Relaxed structures: amorphous Al64La28Nb8 oxide

A learned potential made each cell by melting and quenching, and DFT then relaxed it at 0 K.

A cell of the glass, with its volume free (Al24La11Nb3O60), relaxed in r2SCAN+rVV10:
98
Lattice="10.8963 0 0 0 10.8963 0 0 0 10.8963" pbc="T T T"
O 3.97 2.522 0.048
Al 5.33 6.6 0.006
O 6.204 9.949 0.023
O 1.16 1.657 0.137
Al 10.315 9.309 0.564
O 6.012 4.935 0.664
Al 3.658 4.104 0.854
Al 2.354 9.687 0.868
O 1.924 4.071 1.171
O 10.408 3.241 1.372
O 10.073 7.796 1.429
O 2.583 8.064 1.357
O 8.5 5.191 1.521
Al 10.051 6.041 1.459
La 7.328 8.71 1.494
O 5.363 7.391 1.643
O 10.142 10.689 1.595
Al 0.544 0.934 1.664
Al 8.663 3.345 1.72
O 7.208 0.208 2.134
O 1.933 10.777 2.142
O 6.894 3.055 2.232
Al 6.135 4.66 2.413
O 4.401 4.285 2.493
Al 3.902 7.799 2.482
Al 0.907 3.784 2.577
O 0.054 5.379 2.823
O 0.714 1.952 3.102
O 8.883 2.504 3.405
Nb 7.053 1.408 3.477
O 3.15 6.589 3.459
O 4.096 9.244 3.497
La 0.887 7.555 3.741
O 5.247 1.598 3.817
O 2.149 3.847 3.87
Al 3.517 4.953 3.851
O 6.592 5.531 3.852
La 3.157 0.713 4.05
Al 10.315 1.993 4.316
O 9.462 7.414 4.254
O 6.784 8.503 4.409
Al 5.128 8.961 4.902
O 7.581 0.496 5.003
Al 6.572 6.824 5.025
La 9.402 5.289 5.168
O 10.851 3.369 5.284
O 10.265 0.655 5.38
O 0.993 5.898 5.421
La 9.236 9.437 5.444
Al 1.652 4.264 5.543
O 3.61 4.884 5.591
O 4.954 7.361 5.693
O 0.595 8.488 5.829
O 4.661 10.27 5.927
O 2.14 0.479 6.082
O 7.461 6.202 6.437
Al 4.042 6.211 6.668
O 4.453 1.784 6.863
Al 0.811 7.033 6.89
O 1.958 3.362 6.968
La 6.617 1.082 7.103
O 7.85 3.342 7.065
O 10.104 6.183 7.165
La 0.376 1.822 7.276
Nb 3.495 0.117 7.355
Al 6.937 4.836 7.499
O 2.547 6.598 7.533
O 8.3 9.48 7.604
O 5.252 5.339 7.674
La 3.861 3.509 8.303
O 2.623 9.578 8.318
O 10.682 10.707 8.449
La 8.821 7.276 8.643
O 0.407 7.863 8.551
O 5.119 10.732 8.611
O 2.599 1.343 8.718
Al 0.956 9.495 8.809
Al 8.996 10.46 8.909
O 8.197 1.115 9.01
O 6.222 2.769 8.971
Al 8.207 3.019 8.986
O 7.892 4.939 9.039
O 10.1 3.106 9.114
O 1.8 4.229 9.481
La 2.176 6.775 9.902
O 4.473 7.885 9.928
Al 4.811 9.594 9.919
O 9.046 9.316 10.262
Al 2.783 1.3 10.447
Nb 0.384 3.697 10.471
O 7.176 6.901 10.572
O 1.004 9.421 10.634
O 3.882 5.477 10.661
Al 7.577 5.083 10.804
O 10.691 5.542 10.755
O 3.536 10.602 10.843
La 6.268 1.474 10.863
O 8.086 3.199 10.873

A cell of the glass, with its volume free (Al26La11Nb3O63), relaxed in r2SCAN+rVV10:
103
Lattice="10.9478 0 0 0 10.9478 0 0 0 10.9478" pbc="T T T"
La 2.292 3.108 0.028
Al 8.625 3.838 0.135
O 9.844 5.064 0.227
O 5.006 5.902 0.274
O 1.405 5.236 0.415
O 6.684 9.056 0.57
O 9.378 2.458 0.811
O 7.03 4.18 0.783
O 5.435 0.765 0.926
O 2.788 7.412 1.062
Al 9.031 0.858 1.266
Al 1.142 10.809 1.283
Al 3.645 5.874 1.366
Al 0.012 4.994 1.674
La 6.996 6.57 1.759
O 9.072 7.923 1.942
Nb 6.119 10.173 1.857
O 3.53 4.22 2.035
O 10.513 0.388 2.203
O 7.662 0.557 2.327
O 1.984 1.143 2.276
La 5.397 2.816 2.25
O 0.655 3.531 2.364
O 1.689 9.441 2.377
O 4.46 9.541 2.424
Al 3.252 8.286 2.538
O 9.365 5.282 2.695
O 4.461 6.727 2.784
O 0.722 6.272 2.9
Al 0.279 1.956 2.998
Nb 10.016 7.114 3.301
O 6.989 9.175 3.438
O 6.477 4.788 3.477
Al 2.604 0.943 3.921
O 4.296 1.371 3.998
Al 1.299 9.209 4.049
O 9.785 2.14 4.131
Al 5.22 5.859 4.17
O 10.578 8.786 4.158
O 2.677 8.051 4.264
La 8.843 10.73 4.289
La 2.003 4.465 4.404
O 1.327 2.013 4.554
La 8.593 4.199 4.708
O 9.008 6.628 4.808
O 2.315 10.421 4.914
O 4.185 4.785 5.013
Al 6.44 8.674 5.037
O 5.883 7.059 5.23
O 6.767 1.07 5.302
Al 5.06 0.629 5.423
O 5.058 9.761 5.358
Al 3.442 9.099 5.499
O 10.615 0.173 5.817
Al 10.694 2.054 5.815
O 0.031 4.032 5.861
O 7.842 9.197 6.021
O 2.08 5.777 6.576
O 8.997 2.182 6.737
O 2.73 3.227 6.698
O 4.073 0.855 6.836
O 0.464 8.335 6.772
Al 7.35 1.619 6.853
O 8.222 5.079 6.926
La 9.357 7.061 7.005
O 3.13 8.337 6.995
Al 0.167 10.043 7.112
La 4.328 5.022 7.297
Al 2.508 1.494 7.406
O 0.723 2.128 7.399
O 6.332 2.909 7.493
Al 1.643 7.241 7.515
Nb 1.203 4.144 7.647
Al 7.969 9.738 7.69
O 7.152 0.287 8.021
O 1.497 10.777 7.985
Al 7.508 4.064 8.119
O 0.253 6 8.245
O 9.668 9.927 8.155
O 7.709 8.176 8.496
O 5.082 7.433 8.609
Al 3.762 8.508 8.649
O 2.668 4.542 8.861
O 6.343 5.159 8.955
O 2.955 1.562 9.161
La 10.022 1.556 9.218
O 2.33 7.581 9.165
O 0.285 3.743 9.349
Al 6.583 6.99 9.264
La 5.219 1.031 9.408
O 8.347 3.304 9.426
O 3.777 10.042 9.48
Al 2.135 10.885 9.644
Al 0.186 5.537 10.033
Al 5.765 4.519 10.528
O 0.042 7.305 10.522
O 4.806 3.087 10.6
O 7.66 6.744 10.602
La 9.135 8.658 10.566
O 1.033 1.026 10.741
O 9.004 10.928 10.733
Al 1.656 7.91 10.757
O 1.418 9.653 10.811

A cell of the glass, with its volume free (Al24La11Nb3O60), relaxed in r2SCAN+rVV10:
98
Lattice="10.8305 0 0 0 10.8305 0 0 0 10.8305" pbc="T T T"
O 0.633 3.68 0.032
O 3.196 4.895 0.224
O 0.169 8.575 0.198
La 8.634 9.556 0.476
O 4.65 2.126 0.567
La 1.362 10.604 0.623
O 9.937 1.258 0.735
La 7.974 5.7 0.742
O 3.96 10.416 0.797
Al 6.139 2.917 0.944
O 0.644 6.074 1.33
O 4.644 6.894 1.365
Al 4.109 5.214 1.661
Al 3.91 1.146 1.813
O 2.246 1.635 1.862
O 5.665 4.392 1.869
O 7.03 1.824 1.976
O 9.192 3.562 2
Nb 4.217 8.594 2.039
Al 8.897 1.712 2.108
O 9.23 7.564 2.103
O 6.165 9.349 2.063
Nb 0.264 7.731 2.188
O 2.324 8.662 2.437
O 8.428 10.771 2.496
O 10.805 9.73 2.567
La 0.945 3.468 2.666
Al 6.648 0.155 2.764
O 2.994 4.857 2.942
O 7.509 5.505 3.123
O 4.736 0.445 3.173
Al 8.729 4.294 3.507
O 10.083 1.611 3.572
Al 6.186 4.252 3.687
O 4.906 2.926 3.788
O 4.482 8.136 3.782
La 7.201 7.702 4
O 0.507 7.172 4.056
Nb 10.084 10.587 4.17
O 10.224 4.583 4.318
Al 3.699 4.113 4.356
O 6.799 0.589 4.514
O 7.565 3.419 4.475
Al 5.251 1.417 4.616
O 8.743 9.367 4.688
O 5.101 5.176 4.81
O 2.336 3.266 4.97
Al 10.345 6.136 5.148
La 2.572 8.287 5.188
O 0.7 10.084 5.23
O 8.742 6.698 5.525
O 6.348 8.99 5.572
Al 7.549 10.364 5.743
O 9.036 0.519 6.079
O 4.921 1.712 6.243
La 9.024 2.91 6.316
O 0.191 2.214 6.505
Al 1.866 2.598 6.521
O 2.893 6.474 6.617
O 0.085 5.74 6.752
O 3.948 9.453 6.817
O 2.388 1.076 7.212
La 5.274 5.351 7.24
Al 5.66 9.066 7.213
Al 1.652 5.587 7.484
O 6.873 10.37 7.464
La 0.103 0.003 7.644
O 2.126 3.913 7.708
O 6.405 7.472 7.713
O 7.625 4.69 7.808
Al 5.318 1.941 7.867
La 8.982 6.906 7.933
Al 3.227 10.586 7.953
O 7.065 1.974 8.249
O 0.032 8.252 8.204
O 4.808 3.477 8.473
Al 7.61 0.366 8.821
O 4.395 0.77 8.92
O 9.391 2.772 8.997
Al 7.776 3.437 9.019
O 2 9.812 8.954
O 5.132 9.14 9.223
O 9.151 10.518 9.184
O 1.575 6.128 9.277
O 4.744 6.323 9.379
Al 5.911 7.61 9.421
Al 1.245 8.25 9.507
O 1.011 1.33 9.7
La 2.873 2.893 9.744
O 9.636 5.735 9.976
Al 3.223 6.428 10.195
Al 5.092 10.58 10.224
Al 10.489 2.305 10.253
O 6.784 0.138 10.376
O 7.379 7.59 10.353
Al 0.409 5.381 10.525
O 7.126 3.708 10.587
O 2.671 7.983 10.63

A cell of the glass, with its volume free (Al25La10Nb3O60), relaxed in r2SCAN+rVV10:
98
Lattice="10.8641 0 0 0 10.8641 0 0 0 10.8641" pbc="T T T"
Nb 5.241 9.201 0.095
O 9.046 7.783 0.27
O 3.376 9.124 0.513
La 1.228 3.363 0.661
O 10.236 5.015 0.739
O 9.593 2.274 0.835
O 1.416 7.41 0.774
O 6.024 7.567 0.773
Al 8.85 3.915 1.088
Al 2.914 6.427 1.14
O 7.918 5.771 1.217
O 6.195 10.224 1.234
O 5.593 2.075 1.427
O 0.899 10.374 1.387
O 2.015 5.073 1.768
Nb 7.796 7.551 1.903
O 4.722 4.82 1.977
La 7.794 0.829 2.092
Al 2.215 9.059 2.063
O 8.711 9.337 2.268
O 7.842 3.372 2.417
O 3.36 7.505 2.508
Al 10.463 9.794 2.491
O 2.866 2.546 2.635
Nb 4.606 3.138 2.654
La 0.259 6.341 2.76
O 3.102 10.306 2.981
O 0.733 8.619 3.146
O 6.413 7.447 3.275
O 8.915 7.022 3.354
O 9.968 0.294 3.528
Al 4.696 7.336 3.648
O 10.209 4.084 3.789
O 5.886 0.469 3.882
Al 8.485 3.676 4.005
La 1.493 1.107 4.125
Al 4.373 10.464 4.137
O 5.386 3.071 4.385
O 8.137 1.974 4.654
O 4.878 8.836 4.682
O 4.318 6.074 4.798
O 1.319 5.818 4.883
Al 6.375 1.675 5.039
O 7.686 4.754 5.12
La 7.803 8.141 5.123
Al 9.24 0.587 5.151
Al 0.439 4.33 5.167
O 3.379 0.474 5.349
O 1.507 2.999 5.45
Al 2.801 6.269 5.683
O 8.063 10.346 5.842
O 10.687 0.916 6.018
O 3.025 7.934 6.346
Al 4.69 8.544 6.426
La 5.369 4.398 6.465
O 10.206 4.321 6.574
Al 8.581 4.966 6.61
O 6.063 1.844 6.723
O 0.189 8.169 6.813
O 8.621 6.707 6.878
O 6.096 7.582 6.917
Al 3.466 0.313 7.085
O 3.188 5.37 7.113
O 4.879 10.115 7.155
Al 1.746 8.478 7.449
La 0.481 2.416 7.545
O 7.437 4.206 7.682
Al 9.855 7.523 7.816
O 2.232 10.12 7.834
O 3.034 1.805 7.92
La 6.859 0.143 8.106
Al 7.107 7.682 8.396
O 8.625 8.723 8.474
O 8.984 1.933 8.677
O 4.614 4.292 8.834
O 2.032 7.256 8.779
Al 2.968 5.658 8.86
Al 3.355 3.091 9.04
Al 7.725 3.118 8.984
O 1.956 4.178 9.282
O 10.292 6.523 9.254
O 6.139 8.874 9.286
O 7.448 6.388 9.454
O 6.426 2.128 9.655
O 0.208 9.103 9.701
O 0.544 1.543 9.833
O 4.718 0.053 9.95
Al 0.782 7.468 10.018
Al 9.353 9.179 10.075
La 2.133 10.745 10.134
Al 9.707 1.354 10.203
O 8.223 4.152 10.295
Al 8.964 6.001 10.431
O 3.699 6.157 10.461
O 8.806 10.757 10.543
O 3.484 2.329 10.618
Al 5.099 1.593 10.667
La 5.864 5.237 10.732

A cell of the glass, with its volume free (Al24La11Nb3O60), relaxed in r2SCAN+rVV10:
98
Lattice="10.9355 0 0 0 10.9355 0 0 0 10.9355" pbc="T T T"
O 10.481 6.552 0.118
O 8.051 8.672 0.11
O 4.671 7.977 0.174
Nb 4.522 9.954 0.154
La 6.603 6.731 0.312
O 4.319 1.002 0.502
O 0.651 9.243 0.521
O 8.799 2.507 0.669
O 2.413 6.791 0.764
Al 0.823 7.519 0.904
O 6.495 10.405 1.336
O 2.705 3.131 1.419
O 7.835 5.017 1.387
O 9.336 0.024 1.479
Al 8.124 9.65 1.584
O 0.574 1.222 1.678
Al 0.143 10.456 1.679
Al 9.763 1.853 1.939
O 3.807 9.694 1.945
O 5.152 5.046 1.955
La 9.914 5.607 2.346
Al 1.366 2.576 2.474
O 10.788 3.494 2.452
Al 3.902 3.976 2.498
O 0.483 7.365 2.656
O 6.457 7.058 2.838
La 4.013 7.501 2.841
O 8.888 8.551 2.777
Al 6.638 5.264 3.014
La 5.042 0.411 3.079
O 4.525 2.647 3.449
O 0.33 10.019 3.409
O 8.972 1.971 3.552
O 2.886 4.883 3.636
Al 10.456 8.487 3.636
O 7.362 10.642 3.903
O 8.292 5.201 4.011
O 1.47 2.239 4.198
O 5.132 8.915 4.404
O 5.914 4.771 4.641
La 7.378 8.284 4.674
O 3.547 0.139 4.836
Al 2.103 5.84 4.85
O 2.817 7.442 4.904
Nb 8.12 0.984 4.972
La 10.513 3.394 5.07
O 0.373 5.641 5.067
O 9.914 7.971 5.223
La 1.36 0.175 5.367
O 6.771 2.075 5.646
La 4.2 3.426 5.616
Al 7.409 5.026 5.561
Al 4.297 9.732 5.693
O 9.928 1.229 5.837
O 7.357 6.579 6.313
Al 10.663 6.797 6.349
O 2.892 5.408 6.417
O 8.376 3.945 6.578
O 8.156 10.782 6.614
O 5.448 10.39 6.769
O 3.015 9.314 6.864
O 2.484 1.767 6.979
Nb 3.088 7.275 7.062
O 1.081 7.639 7.05
Al 7.153 2.702 7.388
O 4.945 7.222 7.421
O 0.179 3.233 7.522
O 5.802 3.897 7.548
Al 9.43 0.696 7.667
O 10.03 5.77 7.661
Al 6.702 7.107 7.826
O 0.254 0.368 7.914
Al 6.813 10.464 7.854
Al 9.598 3.971 8.042
O 7.255 8.746 8.063
O 6.39 1.313 8.242
Al 1.173 1.956 8.184
La 4.055 0.691 8.315
O 8.742 2.274 8.269
La 1.026 9.213 8.93
O 2.672 7.312 8.959
O 9.935 8.11 8.964
O 8.604 10.685 9.063
O 7.711 6.525 9.206
Al 5.314 4.086 9.272
Al 9.631 6.356 9.375
Al 8.463 8.931 9.368
O 4.107 2.898 9.564
O 5.787 10.27 9.614
O 9.376 4.555 9.729
O 1.844 1.683 9.772
O 4.793 5.64 9.899
O 3.123 10.006 9.899
O 6.74 3.553 10.162
Al 3.545 6.776 10.367
La 7.211 1.126 10.505
Al 3.121 2.231 10.838
Al 8.234 3.978 10.916

A cell of the glass, with its volume free (Al24La11Nb3O60), relaxed in r2SCAN+rVV10:
98
Lattice="10.8275 0 0 0 10.8275 0 0 0 10.8275" pbc="T T T"
O 7.625 4.001 0.055
Al 3.661 5.248 0.112
Al 7.094 5.748 0.1
O 4.726 9.437 0.192
O 3.56 6.985 0.286
O 5.738 2.034 0.642
La 3.335 1.578 0.654
O 8.765 6.517 0.837
O 0.526 5.003 0.899
O 6.327 7.016 1.05
Al 4.834 7.865 1.069
Al 9.848 0.001 1.174
O 3.151 4.139 1.341
Al 7.039 1.337 1.544
O 8.846 1.421 1.461
O 9.626 9.031 1.456
Al 9.941 5.665 1.806
O 6.738 10.47 1.795
O 1.363 2.316 1.975
Al 1.538 4.043 2.009
O 1.743 8.307 2.047
O 0.307 10.725 2.376
O 9.29 4.338 2.627
O 4.826 8.449 2.72
Al 0.212 8.84 2.737
O 3.998 0.389 2.797
Al 8.945 2.687 2.79
Al 5.361 10.129 2.8
La 7.668 8.056 2.899
O 7.178 2.385 2.996
O 10.393 6.94 3.037
Al 0.744 1.341 3.298
O 1.196 4.68 3.584
O 10.087 2.032 3.963
La 2.897 7.859 4.173
O 6.271 9.959 4.331
O 4.206 5.779 4.42
Al 0.167 5.895 4.404
O 0.758 9.158 4.399
O 8.86 9.456 4.387
Al 3.597 0.878 4.453
Al 6.363 2.695 4.517
O 7.292 6.626 4.495
O 1.932 1.421 4.595
O 4.652 2.271 4.741
La 2.944 4.056 5.099
O 6.596 4.312 5.058
Al 5.733 6.171 5.215
Al 7.765 10.658 5.306
O 7.213 1.545 5.546
O 9.716 5.515 5.503
O 1.466 6.49 5.474
Al 10.278 9.624 5.45
O 3.886 10.282 5.501
Al 7.967 5.264 5.759
Al 5.437 9.405 5.837
O 4.846 7.763 5.889
O 9.373 0.206 6.152
La 10.206 2.463 6.389
O 6.621 6.053 6.829
O 6.829 10.015 6.754
O 1.36 3.719 7.04
O 0.203 9.143 6.968
O 8.543 4.082 7.137
O 3.314 1.767 7.232
O 3.919 4.451 7.289
La 2.291 10.33 7.448
La 5.755 1.452 7.493
O 8.794 7.842 7.481
La 0.096 6.858 7.568
O 0.514 0.947 7.82
Al 7.372 7.062 8.048
La 4.099 6.671 8.103
Nb 2.81 3.241 8.235
O 4.666 10.229 8.348
O 2.368 8.051 8.375
La 9.186 10.056 8.367
O 6.762 3.079 8.729
O 5.951 7.9 8.709
Nb 8.554 3.927 9.034
O 9.635 2.402 9.109
O 10.303 5.012 9.145
O 6.964 0.358 9.299
O 7.77 5.913 9.287
Al 0.492 1.32 9.532
O 2.472 5.128 9.544
O 4.215 2.781 9.572
Nb 5.98 9.647 9.584
O 1.393 2.852 9.841
O 10.6 8.015 9.804
O 2.09 0.278 9.929
Al 0.849 4.539 10.053
O 7.867 8.876 10.087
Al 5.906 3.316 10.263
O 10.347 0.092 10.359
O 5.337 5.021 10.438
La 1.826 8.768 10.634
Al 9.194 8.01 10.816
